Relaxed point defects in Ge2SeS (P21/m)

Each is one defect in a periodic cell, named by the atoms that it adds and removes. Nearby atoms may have rearranged, and its site needn't be the most stable one. Unless it was free, the lattice is the bulk crystal's, which may come from another functional.

One interstitial N atom (Ge24NS12Se12, charge -3), loosely relaxed in r2SCAN+rVV10:
49
Lattice="-8.9981 3.7075 -0.0279 0 11.1226 0 4.6326 0 -10.7098" pbc="T T T"
Ge -1.426 9.805 -10.403
Ge -1.438 6.685 -10.317
Ge -1.21 2.72 -9.465
Ge 2.678 6.391 -9.322
S 0.173 8.29 -9.289
Ge 2.661 10.122 -9.259
Ge 2.496 2.748 -9.143
S -4.709 12.016 -9.131
S -4.732 4.509 -9.005
S -4.816 8.308 -9.025
S 0.228 12.042 -8.968
S 0.296 4.484 -8.906
Se -2.27 10.157 -7.573
Se -2.314 6.491 -7.541
Se -2.217 2.744 -7.15
Se 2.136 6.549 -6.854
Ge 0.273 8.296 -6.868
Ge -3.879 8.363 -6.861
Ge -3.87 11.954 -6.914
Ge -3.857 4.665 -6.816
Se 2.12 10.087 -6.779
Se 2.35 2.68 -6.636
Ge 0.604 4.558 -6.574
Ge 0.47 12.011 -6.641
Ge -0.425 6.576 -4.132
Ge -4.837 6.42 -3.906
Se -2.164 8.392 -3.883
Se -6.108 8.584 -3.891
Ge -0.405 10.313 -3.924
Ge -4.468 10.468 -3.921
Se -1.979 4.631 -3.769
Ge -4.943 2.988 -3.681
Se -2.121 12.128 -3.742
Ge -0.1 2.858 -3.509
Se -6.414 12.12 -3.384
Se -6.666 4.775 -3.117
Ge -7.69 8.229 -2.025
S 0.129 6.558 -1.748
S -4.167 6.547 -1.631
S -4.186 10.113 -1.552
S -0.137 10.139 -1.532
S -4.116 2.901 -1.447
Ge -2.545 8.405 -1.356
Ge -2.568 4.773 -1.284
Ge -2.492 12.135 -1.206
S -0.398 2.54 -1.137
Ge -7.404 12.077 -1.002
Ge -7.778 4.585 -0.593
N -6.784 8.222 -0.425

One interstitial P atom (Ge24PS12Se12, charge -3), loosely relaxed in r2SCAN+rVV10:
49
Lattice="-8.9981 3.7075 -0.0279 0 11.1226 0 4.6326 0 -10.7098" pbc="T T T"
P -0.635 8.384 -10.092
Ge -1.771 6.262 -9.64
Ge -1.45 2.599 -9.54
Ge 3.069 2.692 -9.548
Ge -1.693 10.415 -9.461
S 0.332 5.056 -9.292
Ge 2.316 6.631 -9.271
Ge 2.746 10.094 -9.297
S -4.382 4.588 -9.212
S -4.497 8.246 -9.217
S 0.169 11.843 -9.118
S -4.585 12.025 -9.022
S 0.799 8.441 -8.583
Se -2.236 2.704 -7.145
Se 2.15 2.772 -7.143
Se -2.023 6.524 -7.145
Se -2.301 10.137 -7.094
Ge -3.832 4.688 -6.903
Ge 0.459 4.709 -6.95
Ge -3.969 8.217 -6.944
Se 2.576 10.301 -6.768
Se 2.427 6.325 -6.734
Ge 0.631 11.955 -6.732
Ge -3.93 12.051 -6.675
Ge 1.05 8.321 -5.745
Ge -0.435 2.778 -4.193
Ge -5.028 6.418 -4.18
Ge -0.531 6.464 -4.062
Ge -4.928 10.228 -4.143
Ge -4.897 2.747 -4.003
Se -2.246 4.582 -3.991
Ge -0.482 10.136 -3.865
Se -2.156 12.078 -3.937
Se -6.714 4.59 -3.786
Se -6.658 8.338 -3.823
Se -2.204 8.326 -3.689
Se -6.594 12.02 -3.557
S -4.453 6.392 -1.861
S 0.011 2.809 -1.796
S -0.102 6.368 -1.813
S -4.422 10.37 -1.802
S -4.345 2.818 -1.697
S -0.235 10.387 -1.585
Ge -2.763 4.69 -1.486
Ge -7.517 8.433 -1.462
Ge -2.695 12.095 -1.43
Ge -7.538 4.627 -1.324
Ge -3.205 8.39 -1.154
Ge -7.671 12.092 -0.04

One interstitial P atom (Ge24PS12Se12, charge -1), relaxed in r2SCAN+rVV10:
49
Lattice="-8.9981 3.7075 -0.0279 0 11.1226 0 4.6326 0 -10.7098" pbc="T T T"
S 1.143 4.583 -9.827
Ge 2.889 2.766 -9.456
Ge 2.854 6.424 -9.485
Ge 3.212 10.151 -9.544
Ge -1.579 10.15 -9.43
Ge -1.878 2.674 -9.269
Ge -1.701 6.478 -9.331
S -4.259 12.059 -9.168
S -4.255 4.527 -9.072
S -4.515 8.338 -9.139
S -0.03 8.297 -9.081
S -0.089 12.037 -9.066
P -0.427 4.579 -8.539
Se 2.304 10.161 -7.121
Se 2.232 2.748 -7.013
Se 2.219 6.481 -7.016
Se -2.314 10.153 -6.992
Se -2.381 6.546 -6.928
Se -2.313 2.66 -6.805
Ge -4.086 8.377 -6.767
Ge 0.56 8.366 -6.772
Ge -4.057 11.989 -6.776
Ge 0.569 11.989 -6.774
Ge -4.011 4.573 -6.713
Ge 0.623 4.634 -6.351
Ge -4.959 2.762 -4.061
Ge -0.402 2.758 -4.087
Se -2.089 4.66 -4.002
Ge -4.92 6.53 -4.023
Ge -0.368 6.529 -4.041
Ge -0.404 10.215 -4.008
Ge -4.888 10.218 -3.905
Se -2.134 12.044 -3.761
Se -6.623 4.665 -3.739
Se -2.102 8.387 -3.739
Se -6.582 8.374 -3.587
Se -6.636 12.05 -3.64
S -4.32 2.835 -1.776
S 0.063 2.81 -1.681
S -4.303 6.502 -1.725
Ge -2.684 4.674 -1.566
S 0.042 6.512 -1.646
S -4.335 10.24 -1.577
S 0.084 10.256 -1.624
Ge -7.34 4.713 -1.291
Ge -2.766 8.383 -1.275
Ge -2.771 12.131 -1.296
Ge -7.443 8.39 -1.153
Ge -7.403 12.102 -1.185

One interstitial P atom (Ge24PS12Se12, charge +1), loosely relaxed in r2SCAN+rVV10:
49
Lattice="-8.9981 3.7075 -0.0279 0 11.1226 0 4.6326 0 -10.7098" pbc="T T T"
S 1.398 8.305 -10.048
Ge 3.195 6.308 -9.489
Ge 3.14 10.255 -9.495
Ge 3.239 2.675 -9.44
Ge -1.693 10.207 -9.366
Ge -1.627 2.692 -9.335
Ge -1.791 6.275 -9.266
S -0.061 4.548 -9.061
S -4.383 12.023 -9.054
S -0.036 11.983 -9.078
S -4.186 4.647 -8.973
S -4.214 8.172 -8.95
P -0.303 8.262 -8.877
Se 2.257 2.717 -7.053
Se 2.282 6.412 -7.098
Se 2.275 10.161 -7.095
Se -2.255 10.162 -6.88
Se -2.215 2.711 -6.836
Ge 0.548 4.586 -6.761
Ge 0.55 11.989 -6.761
Se -2.137 6.433 -6.727
Ge -3.975 12.03 -6.686
Ge -3.862 4.614 -6.557
Ge -3.895 8.267 -6.593
Ge 0.665 8.305 -6.635
Ge -5.254 6.483 -4.353
Ge -5.175 10.258 -4.281
Ge -5.015 2.816 -3.998
Ge -0.467 2.816 -3.834
Ge -0.439 6.487 -3.805
Se -6.862 8.406 -3.831
Ge -0.438 10.328 -3.795
Se -6.761 12.134 -3.77
Se -6.828 4.596 -3.731
Se -2.156 4.682 -3.547
Se -2.141 8.406 -3.467
Se -2.192 12.116 -3.526
S -4.738 6.466 -1.862
S -4.72 10.331 -1.803
S -4.518 2.856 -1.592
Ge -3.604 8.403 -1.593
S 0.091 2.863 -1.492
S 0.114 6.557 -1.487
S 0.069 10.262 -1.478
Ge -7.306 8.431 -1.272
Ge -7.341 4.738 -1.19
Ge -3.029 4.744 -1.164
Ge -7.337 12.156 -1.216
Ge -2.989 12.137 -1.112

One interstitial P atom (Ge24PS12Se12, charge +3), loosely relaxed in r2SCAN+rVV10:
49
Lattice="-8.9981 3.7075 -0.0279 0 11.1226 0 4.6326 0 -10.7098" pbc="T T T"
Ge -1.094 6.426 -10.12
Ge -1.09 10.201 -10.12
Ge -1.447 2.751 -9.65
Ge 2.754 2.565 -9.407
Ge 2.851 6.539 -9.381
Ge 2.932 10.13 -9.42
S 0.293 8.321 -9.302
S 0.182 12.081 -9.275
S -4.532 4.622 -9.151
S 0.156 4.564 -9.224
S -4.507 12.002 -9.123
S -4.853 8.27 -8.676
P -2.788 8.348 -8.642
Se -2.242 2.773 -7.203
Se -2.319 6.617 -7.065
Se -2.342 10.06 -7.061
Se 2.26 10.186 -6.97
Se 2.122 2.7 -6.918
Se 2.204 6.49 -6.941
Ge -3.983 4.63 -6.834
Ge 0.46 4.649 -6.82
Ge 0.549 8.361 -6.787
Ge 0.435 11.963 -6.835
Ge -3.983 12.095 -6.812
Ge -3.63 8.333 -5.562
Ge -4.866 2.786 -3.988
Ge -0.461 2.777 -4.032
Ge -0.351 6.43 -4.008
Ge -0.321 10.269 -3.966
Ge -5.022 6.465 -3.899
Ge -5.026 10.216 -3.884
Se -2.14 4.673 -3.773
Se -6.628 4.619 -3.672
Se -6.69 8.347 -3.706
Se -2.132 12.026 -3.745
Se -2.004 8.361 -3.602
Se -6.617 12.091 -3.627
S -4.314 2.832 -1.648
S 0.047 2.81 -1.63
S 0.072 6.509 -1.623
S 0.097 10.231 -1.56
S -4.323 6.509 -1.548
S -4.332 10.228 -1.544
Ge -2.674 4.619 -1.278
Ge -7.422 8.36 -1.314
Ge -2.717 12.195 -1.276
Ge -7.387 4.685 -1.224
Ge -7.378 12.091 -1.19
Ge -2.792 8.404 -1.063

One interstitial P atom (Ge24PS12Se12, charge -2, atomic moments summing to 0.6 μB), loosely relaxed in r2SCAN+rVV10:
49
Lattice="-8.9981 3.7075 -0.0279 0 11.1226 0 4.6326 0 -10.7098" pbc="T T T"
P -0.629 8.315 -10.084
Ge -1.386 2.623 -9.666
Ge -1.872 6.26 -9.578
Ge -1.727 10.343 -9.572
Ge 3.052 2.685 -9.535
Ge 2.35 6.556 -9.256
Ge 2.699 10.099 -9.318
S -4.428 4.576 -9.191
S 0.178 4.904 -9.203
S -4.484 8.215 -9.187
S 0.093 11.847 -9.158
S -4.629 12.005 -9.14
S 0.809 8.372 -8.581
Se -2.184 2.736 -7.245
Se -2.271 10.14 -7.179
Se 2.143 2.757 -7.124
Se -2.051 6.524 -7.078
Ge -3.83 4.67 -6.886
Ge 0.491 4.703 -6.851
Ge -3.963 8.237 -6.907
Se 2.535 10.298 -6.782
Ge -3.88 12.058 -6.826
Se 2.463 6.335 -6.728
Ge 0.589 11.959 -6.744
Ge 1.051 8.341 -5.764
Ge -0.441 2.789 -4.171
Ge -5.014 6.45 -4.196
Ge -4.896 10.23 -4.1
Ge -4.889 2.796 -4.034
Ge -0.479 6.534 -3.962
Se -2.167 4.644 -3.926
Ge -0.491 10.162 -3.874
Se -2.176 12.095 -3.919
Se -6.704 4.611 -3.815
Se -6.646 8.37 -3.809
Se -2.183 8.342 -3.624
Se -6.552 12.059 -3.594
S -4.465 6.396 -1.868
S 0.031 2.806 -1.791
S -4.469 10.375 -1.761
S -4.349 2.841 -1.698
S -0.019 6.377 -1.667
S -0.162 10.387 -1.585
Ge -2.794 4.708 -1.432
Ge -7.45 8.375 -1.436
Ge -2.735 12.12 -1.412
Ge -7.479 4.648 -1.349
Ge -3.256 8.396 -1.078
Ge -7.719 12.087 -0.263

One interstitial P atom (Ge24PS12Se12, atomic moments summing to 0.7 μB), loosely relaxed in r2SCAN+rVV10:
49
Lattice="-8.9981 3.7075 -0.0279 0 11.1226 0 4.6326 0 -10.7098" pbc="T T T"
S 1.193 8.228 -9.778
Ge 3.19 2.72 -9.534
Ge 2.929 10.138 -9.479
Ge 3.02 6.399 -9.437
Ge -1.666 2.724 -9.348
Ge -1.74 10.199 -9.275
Ge -1.891 6.326 -9.221
S -4.266 4.639 -9.082
S -4.467 12.024 -9.059
S -0.089 11.991 -9.054
S -0.134 4.589 -9.032
S -4.264 8.213 -8.999
P -0.445 8.265 -8.59
Se 2.268 2.733 -7.123
Se 2.26 6.411 -7.025
Se 2.225 10.192 -7.024
Se -2.315 2.719 -6.887
Se -2.38 10.241 -6.858
Ge -4.043 4.567 -6.668
Ge 0.549 4.563 -6.739
Se -2.309 6.372 -6.749
Ge -4.095 12.069 -6.682
Ge 0.534 12.056 -6.75
Ge -4.003 8.279 -6.61
Ge 0.699 8.311 -6.4
Ge -5.026 6.48 -4.073
Ge -0.464 6.494 -4.029
Ge -4.974 10.232 -4.032
Ge -0.464 10.28 -4.01
Ge -4.921 2.835 -3.916
Ge -0.467 2.807 -3.934
Se -2.167 8.394 -3.914
Se -6.699 8.384 -3.771
Se -6.698 4.644 -3.678
Se -2.165 4.661 -3.655
Se -6.634 12.105 -3.699
Se -2.181 12.107 -3.631
S -4.462 6.552 -1.747
S 0.07 6.569 -1.67
S -4.46 10.227 -1.692
S -4.427 2.856 -1.552
S 0.079 2.862 -1.586
S 0.029 10.225 -1.647
Ge -2.915 8.4 -1.516
Ge -7.331 8.45 -1.304
Ge -7.411 4.688 -1.218
Ge -2.892 4.748 -1.212
Ge -7.401 12.131 -1.248
Ge -2.9 12.108 -1.177

One interstitial P atom (Ge24PS12Se12, charge +2, atomic moments summing to 0.7 μB), loosely relaxed in r2SCAN+rVV10:
49
Lattice="-8.9981 3.7075 -0.0279 0 11.1226 0 4.6326 0 -10.7098" pbc="T T T"
S 1.419 8.351 -10.085
Ge 3.251 2.675 -9.46
Ge 3.214 6.317 -9.536
Ge 3.218 10.249 -9.522
Ge -1.684 2.65 -9.321
Ge -1.809 6.241 -9.265
Ge -1.713 10.183 -9.34
S -0.13 4.51 -9.083
S -0.09 11.958 -9.074
S -4.373 12.008 -8.992
S -4.177 4.655 -8.909
S -4.223 8.178 -8.936
P -0.299 8.233 -8.931
Se 2.246 6.404 -7.154
Se 2.232 2.72 -7.092
Se 2.268 10.169 -7.138
Se -2.256 10.141 -6.865
Se -2.216 2.689 -6.826
Ge 0.526 4.582 -6.777
Ge 0.547 11.998 -6.761
Se -2.119 6.429 -6.734
Ge 0.679 8.312 -6.682
Ge -3.897 8.255 -6.573
Ge -3.977 12.013 -6.623
Ge -3.838 4.605 -6.481
Ge -5.236 6.492 -4.313
Ge -5.164 10.258 -4.257
Ge -5.013 2.813 -4.004
Ge -0.466 2.831 -3.83
Se -6.825 4.599 -3.755
Ge -0.439 6.504 -3.773
Se -6.865 8.41 -3.842
Ge -0.439 10.343 -3.779
Se -6.771 12.133 -3.799
Se -2.155 4.695 -3.527
Se -2.141 8.422 -3.451
Se -2.192 12.124 -3.516
S -4.748 6.469 -1.84
S -4.728 10.347 -1.8
S -4.52 2.858 -1.599
Ge -3.622 8.412 -1.607
S 0.109 2.868 -1.495
S 0.124 6.577 -1.469
S 0.098 10.278 -1.465
Ge -7.296 8.443 -1.283
Ge -7.303 12.168 -1.255
Ge -7.308 4.756 -1.23
Ge -3.034 4.739 -1.149
Ge -2.991 12.144 -1.113
